Relaxed structures from a DFT study of CHOH adsorbed on Si-terminated hexagonal MoSi2(10-11)

They can include metastable forms and reference structures, such as a clean host or a free molecule. Learned potentials proposed many of the starting structures, and made any amorphous part.

A slab (CH2Mo18OSi42), relaxed in rev-vdW-DF2 with the first 27 atoms held:
64
Lattice="10.3614 0 0 -1.1248 10.3002 0 0 0 22.5" pbc="T T F"
Si 4.466 0.665 6
Si 9.451 2.389 6.018
Si 7.545 4.098 6
Si 2.169 5.822 6.018
Si 0.262 7.532 6
Si 5.248 9.255 6.018
Si 1.502 1.751 6.596
Si 4.58 5.184 6.596
Si 7.659 8.617 6.596
Si 7.383 1.099 7.139
Mo 5.476 2.832 7.148
Si 0.1 4.532 7.139
Mo 8.555 6.265 7.148
Si 3.179 7.965 7.139
Mo 1.273 9.699 7.148
Mo 9.818 0.487 7.717
Mo 2.536 3.92 7.717
Mo 5.614 7.354 7.717
Si 3.408 1.566 8.296
Mo 8.417 3.292 8.287
Si 6.487 4.999 8.296
Mo 1.134 6.726 8.287
Si -0.796 8.433 8.296
Mo 4.213 10.159 8.287
Si 0.491 2.657 8.839
Si 3.57 6.09 8.839
Si 6.649 9.524 8.839
Si 1.392 0.374 9.375
Si 6.366 2.1 9.437
Si 4.465 3.811 9.372
Si 9.44 5.536 9.426
Si 7.546 7.239 9.371
Si 2.162 8.97 9.418
Si 8.767 1.481 10.075
Si 1.482 4.911 10.083
Si 4.565 8.343 10.082
Mo 2.367 2.559 10.497
Mo 5.419 5.987 10.472
Mo 8.499 9.426 10.482
Si 4.27 0.834 10.59
Si 7.343 4.269 10.596
Si 0.063 7.695 10.578
Mo 6.703 0.175 11.159
Mo 9.782 3.623 11.158
Mo 2.494 7.062 11.179
Mo 8.335 6.487 11.609
Mo 1.046 9.903 11.61
Mo 5.26 3.073 11.667
Si 3.389 4.737 11.825
Si 6.477 8.142 11.843
Si 0.273 1.262 11.866
Si 7.68 2.389 12.228
Si 0.366 5.854 12.241
Si 3.457 9.258 12.218
Si 1.411 3.496 12.812
Si 6.313 5.202 12.837
Si 4.571 6.89 12.826
Si 9.365 8.605 12.827
Si 8.743 0.022 12.851
Si 2.908 1.621 12.898
C 4.556 2.271 13.708
H 5.648 0.666 13.787
O 5.32 1.357 14.414
H 4.319 3.091 14.398

A slab (CH2Mo18OSi42), relaxed in rev-vdW-DF2 with the first 27 atoms held:
64
Lattice="10.3614 0 0 -1.1248 10.3002 0 0 0 22.5" pbc="T T F"
Si 4.466 0.665 6
Si 9.451 2.389 6.018
Si 7.545 4.098 6
Si 2.169 5.822 6.018
Si 0.262 7.532 6
Si 5.248 9.255 6.018
Si 1.502 1.751 6.596
Si 4.58 5.184 6.596
Si 7.659 8.617 6.596
Si 7.383 1.099 7.139
Mo 5.476 2.832 7.148
Si 0.1 4.532 7.139
Mo 8.555 6.265 7.148
Si 3.179 7.965 7.139
Mo 1.273 9.699 7.148
Mo 9.818 0.487 7.717
Mo 2.536 3.92 7.717
Mo 5.614 7.354 7.717
Si 3.408 1.566 8.296
Mo 8.417 3.292 8.287
Si 6.487 4.999 8.296
Mo 1.134 6.726 8.287
Si -0.796 8.433 8.296
Mo 4.213 10.159 8.287
Si 0.491 2.657 8.839
Si 3.57 6.09 8.839
Si 6.649 9.524 8.839
Si 1.387 0.368 9.38
Si 6.364 2.112 9.424
Si 4.466 3.807 9.374
Si 9.437 5.528 9.426
Si 7.549 7.239 9.374
Si 2.161 8.975 9.426
Si 8.76 1.482 10.075
Si 1.486 4.908 10.085
Si 4.558 8.345 10.075
Mo 2.339 2.555 10.48
Mo 5.421 5.993 10.48
Si 0.081 7.692 10.542
Mo 8.5 9.417 10.512
Si 4.274 0.842 10.586
Si 7.354 4.27 10.592
Mo 6.684 0.198 11.17
Mo 9.787 3.615 11.209
Mo 2.503 7.051 11.169
Mo 5.263 3.057 11.611
Mo 8.344 6.479 11.618
Mo 1.06 9.911 11.626
Si 0.326 1.276 11.807
Si 3.392 4.706 11.836
Si 6.446 8.12 11.798
Si 0.373 5.875 12.237
Si 3.461 9.273 12.239
Si 7.641 2.412 12.265
Si 8.686 0.086 12.748
Si 3.248 1.733 12.818
Si 1.487 3.441 12.827
Si 6.3 5.176 12.824
Si 4.556 6.877 12.829
Si -0.867 8.526 12.803
C 8.385 9.399 14.214
H 7.191 7.885 14.47
H 8.983 10.06 14.857
O 7.629 8.565 15.029

A slab (CH2Mo18OSi42), relaxed in rev-vdW-DF2 with the first 27 atoms held:
64
Lattice="10.3614 0 0 -1.1248 10.3002 0 0 0 22.5" pbc="T T F"
Si 4.466 0.665 6
Si 9.451 2.389 6.018
Si 7.545 4.098 6
Si 2.169 5.822 6.018
Si 0.262 7.532 6
Si 5.248 9.255 6.018
Si 1.502 1.751 6.596
Si 4.58 5.184 6.596
Si 7.659 8.617 6.596
Si 7.383 1.099 7.139
Mo 5.476 2.832 7.148
Si 0.1 4.532 7.139
Mo 8.555 6.265 7.148
Si 3.179 7.965 7.139
Mo 1.273 9.699 7.148
Mo 9.818 0.487 7.717
Mo 2.536 3.92 7.717
Mo 5.614 7.354 7.717
Si 3.408 1.566 8.296
Mo 8.417 3.292 8.287
Si 6.487 4.999 8.296
Mo 1.134 6.726 8.287
Si -0.796 8.433 8.296
Mo 4.213 10.159 8.287
Si 0.491 2.657 8.839
Si 3.57 6.09 8.839
Si 6.649 9.524 8.839
Si 1.387 0.369 9.38
Si 6.364 2.115 9.425
Si 4.466 3.808 9.375
Si 9.437 5.53 9.428
Si 7.548 7.241 9.377
Si 2.164 8.975 9.427
Si 8.758 1.483 10.073
Si 1.486 4.91 10.086
Si 4.564 8.346 10.081
Mo 2.338 2.555 10.481
Mo 5.418 5.993 10.477
Si 0.079 7.694 10.542
Mo 8.501 9.418 10.516
Si 4.271 0.843 10.585
Si 7.353 4.273 10.597
Mo 6.678 0.208 11.156
Mo 9.787 3.626 11.197
Mo 2.505 7.052 11.163
Mo 5.263 3.058 11.612
Mo 8.343 6.48 11.616
Mo 1.058 9.91 11.621
Si 0.305 1.268 11.812
Si 3.395 4.71 11.839
Si 6.457 8.136 11.831
Si 0.372 5.879 12.235
Si 3.459 9.275 12.231
Si 7.654 2.4 12.26
Si 8.696 0.085 12.759
Si 3.241 1.734 12.822
Si 1.484 3.443 12.822
Si 6.296 5.178 12.826
Si 4.566 6.89 12.825
Si -0.841 8.528 12.823
C 8.451 9.432 14.217
H 0.534 0.465 14.732
H 7.797 8.716 14.736
O 9.116 10.192 15.183

A slab (CH2Mo18OSi42), relaxed in rev-vdW-DF2 with the first 27 atoms held:
64
Lattice="10.3614 0 0 -1.1248 10.3002 0 0 0 22.5" pbc="T T F"
Si 4.466 0.665 6
Si 9.451 2.389 6.018
Si 7.545 4.098 6
Si 2.169 5.822 6.018
Si 0.262 7.532 6
Si 5.248 9.255 6.018
Si 1.502 1.751 6.596
Si 4.58 5.184 6.596
Si 7.659 8.617 6.596
Si 7.383 1.099 7.139
Mo 5.476 2.832 7.148
Si 0.1 4.532 7.139
Mo 8.555 6.265 7.148
Si 3.179 7.965 7.139
Mo 1.273 9.699 7.148
Mo 9.818 0.487 7.717
Mo 2.536 3.92 7.717
Mo 5.614 7.354 7.717
Si 3.408 1.566 8.296
Mo 8.417 3.292 8.287
Si 6.487 4.999 8.296
Mo 1.134 6.726 8.287
Si -0.796 8.433 8.296
Mo 4.213 10.159 8.287
Si 0.491 2.657 8.839
Si 3.57 6.09 8.839
Si 6.649 9.524 8.839
Si 1.376 0.374 9.365
Si 6.361 2.104 9.425
Si 4.468 3.805 9.377
Si 9.444 5.534 9.425
Si 7.553 7.238 9.365
Si 2.155 8.973 9.425
Si 4.586 8.325 10.03
Si 8.776 1.484 10.08
Si 1.486 4.907 10.078
Mo 2.346 2.546 10.512
Mo 5.417 5.989 10.485
Mo 8.508 9.426 10.479
Si 4.264 0.834 10.635
Si 7.359 4.275 10.584
Si 0.072 7.707 10.576
Mo 6.717 0.193 11.138
Mo 9.784 3.639 11.18
Mo 2.498 7.06 11.178
Mo 5.264 3.068 11.617
Mo 8.332 6.494 11.605
Mo 1.028 9.888 11.63
Si 0.3 1.282 11.845
Si 3.375 4.721 11.835
Si 6.453 8.149 11.828
Si 7.665 2.398 12.218
Si 0.376 5.875 12.233
Si 3.488 9.193 12.197
Si 8.776 0.017 12.824
Si 1.445 3.486 12.834
Si 6.33 5.17 12.83
Si 4.581 6.865 12.842
Si 9.338 8.583 12.837
Si 3.33 2.047 12.955
C 2.98 0.281 13.569
O 3.207 9.888 13.943
H 2.357 0.191 14.463
H 3.012 9.16 14.571

A slab (CH2Mo18OSi42), relaxed in rev-vdW-DF2 with the first 27 atoms held:
64
Lattice="10.3614 0 0 -1.1248 10.3002 0 0 0 22.5" pbc="T T F"
Si 4.466 0.665 6
Si 9.451 2.389 6.018
Si 7.545 4.098 6
Si 2.169 5.822 6.018
Si 0.262 7.532 6
Si 5.248 9.255 6.018
Si 1.502 1.751 6.596
Si 4.58 5.184 6.596
Si 7.659 8.617 6.596
Si 7.383 1.099 7.139
Mo 5.476 2.832 7.148
Si 0.1 4.532 7.139
Mo 8.555 6.265 7.148
Si 3.179 7.965 7.139
Mo 1.273 9.699 7.148
Mo 9.818 0.487 7.717
Mo 2.536 3.92 7.717
Mo 5.614 7.354 7.717
Si 3.408 1.566 8.296
Mo 8.417 3.292 8.287
Si 6.487 4.999 8.296
Mo 1.134 6.726 8.287
Si -0.796 8.433 8.296
Mo 4.213 10.159 8.287
Si 0.491 2.657 8.839
Si 3.57 6.09 8.839
Si 6.649 9.524 8.839
Si 1.388 0.375 9.367
Si 6.365 2.116 9.433
Si 4.472 3.806 9.37
Si 9.439 5.517 9.44
Si 7.552 7.23 9.362
Si 2.161 8.987 9.401
Si 8.765 1.481 10.077
Si 1.515 4.91 10.149
Si 4.571 8.354 10.063
Mo 2.336 2.559 10.489
Mo 5.421 5.997 10.481
Mo 8.504 9.414 10.47
Si 4.273 0.847 10.577
Si 7.36 4.277 10.598
Si 0.064 7.693 10.593
Mo 2.518 7.124 11.082
Mo 6.706 0.209 11.167
Mo 9.815 3.588 11.245
Mo 5.239 3.061 11.609
Mo 8.299 6.497 11.597
Mo 1.063 9.896 11.592
Si 0.272 1.18 11.82
Si 6.463 8.162 11.819
Si 3.406 4.755 11.942
Si 7.655 2.418 12.244
Si 0.25 5.815 12.215
Si 3.471 9.277 12.201
Si 3.209 1.677 12.82
Si 6.28 5.181 12.847
Si 4.561 6.961 12.803
Si 9.354 8.583 12.824
Si 1.371 3.204 12.895
Si 7.612 10.29 12.851
C 2.33 4.695 13.589
H 1.879 6.686 13.746
O 1.367 5.827 13.796
H 2.881 4.557 14.524
